Relaxed point defects in CdAl2Te4 (I-4)

Each is one defect in a periodic cell, named by the atoms that it adds and removes. Nearby atoms may have rearranged, and its site needn't be the most stable one. Unless it was free, the lattice is the bulk crystal's, which may come from another functional.

Cd in place of one Al atom (Al31Cd17Te64, charge -1), relaxed in r2SCAN+rVV10:
112
Lattice="0 -12.3846 -11.783 -12.3846 0 -11.783 12.3846 0 -11.783" pbc="T T T"
Te -1.626 -11.119 -31.026
Cd -3.068 -9.337 -29.456
Al 6.185 -12.379 -29.445
Te -4.806 -10.875 -27.803
Te 1.385 -10.862 -27.835
Te -1.391 -7.71 -27.838
Al 3.078 -12.375 -26.527
Al -3.084 -6.201 -26.526
Te -7.74 -10.688 -25.244
Te -1.588 -10.693 -25.189
Te 4.6 -10.692 -25.187
Te -4.6 -7.888 -25.187
Te 1.588 -7.888 -25.192
Te -1.586 -4.499 -25.185
Cd -6.218 -12.379 -23.571
Cd 6.199 -12.377 -23.572
Al -9.281 -9.356 -23.577
Al -3.101 -9.299 -23.557
Al 3.1 -9.279 -23.559
Cd 0.008 -6.189 -23.576
Al -3.091 -3.089 -23.56
Te -10.551 -10.934 -21.99
Te 7.894 -10.787 -21.967
Te -7.901 -7.786 -21.962
Te -1.686 -1.562 -21.963
Te -4.507 -10.811 -21.934
Te 1.691 -10.806 -21.949
Te -1.697 -7.768 -21.945
Te 4.5 -7.764 -21.932
Te -4.502 -4.612 -21.949
Te 1.693 -4.609 -21.936
Al -6.211 -9.287 -20.619
Al -0.002 -9.288 -20.62
Al 6.206 -9.289 -20.62
Al -6.195 -3.095 -20.614
Al -0.004 -3.08 -20.62
Te -7.714 -10.972 -19.268
Te -1.51 -10.986 -19.289
Te 4.685 -10.99 -19.3
Te -4.685 -7.59 -19.298
Te 1.511 -7.595 -19.286
Te 7.711 -7.607 -19.267
Te -7.71 -4.806 -19.315
Te -1.516 -4.791 -19.301
Te 4.684 -4.792 -19.287
Te -4.675 -1.39 -19.314
Te 1.485 -1.393 -19.264
Te -10.758 -7.456 -19.24
Cd -3.102 -9.282 -17.68
Cd 3.101 -9.298 -17.679
Cd -9.32 -9.239 -17.674
Al -6.203 -6.191 -17.667
Al -0.01 -6.189 -17.664
Al 6.197 -6.196 -17.661
Cd -9.296 -3.124 -17.684
Cd -3.09 -3.072 -17.685
Cd 3.086 -3.089 -17.686
Al -6.182 -0.001 -17.667
Al -12.319 -6.185 -17.637
Al -0.068 -0.004 -17.64
Te -4.804 -4.646 -16.07
Te -7.587 -1.543 -16.073
Te -4.793 -10.862 -16.045
Te 1.401 -10.863 -16.04
Te -7.585 -7.698 -16.023
Te -1.408 -7.709 -16.045
Te 4.786 -7.712 -16.047
Te 1.401 -4.678 -16.045
Te 7.59 -4.669 -16.038
Te -10.988 -4.628 -15.983
Te -1.403 -1.559 -15.989
Te 4.787 -1.52 -16.044
Al -3.089 -12.367 -14.713
Al -9.276 -6.168 -14.714
Al -3.12 -6.179 -14.742
Al 3.085 -6.208 -14.713
Al -9.269 -0.013 -14.741
Al -3.112 -0.022 -14.715
Te -4.645 -7.892 -13.463
Te -1.589 -10.674 -13.392
Te 1.587 -7.905 -13.394
Te -7.752 -4.486 -13.374
Te -1.597 -4.486 -13.428
Te 4.607 -4.497 -13.408
Te -10.787 -1.71 -13.428
Te -4.631 -1.71 -13.378
Te 1.585 -1.696 -13.405
Te 7.777 -1.698 -13.411
Cd 0.049 -12.354 -11.8
Al -3.103 -9.219 -11.793
Cd -6.167 -6.201 -11.787
Cd -0.052 -6.224 -11.8
Cd 6.183 -6.203 -11.788
Al -9.286 -3.083 -11.77
Al -3.099 -3.11 -11.77
Al 3.09 -3.102 -11.777
Cd -0.009 -0.007 -11.793
Te -1.839 -7.639 -10.202
Te 1.679 -4.626 -10.183
Te 4.496 -1.576 -10.162
Te -4.489 -4.628 -10.136
Te -7.901 -1.561 -10.133
Te -1.7 -1.581 -10.15
Cd 0 -9.286 -8.849
Al -6.194 -3.095 -8.847
Al 0 -3.111 -8.836
Te -1.487 -4.802 -7.483
Te -4.686 -1.403 -7.501
Te 1.516 -1.405 -7.514
Cd -3.089 -3.105 -5.902
Al 0.01 -0.002 -5.88
Te -1.408 -1.51 -4.266
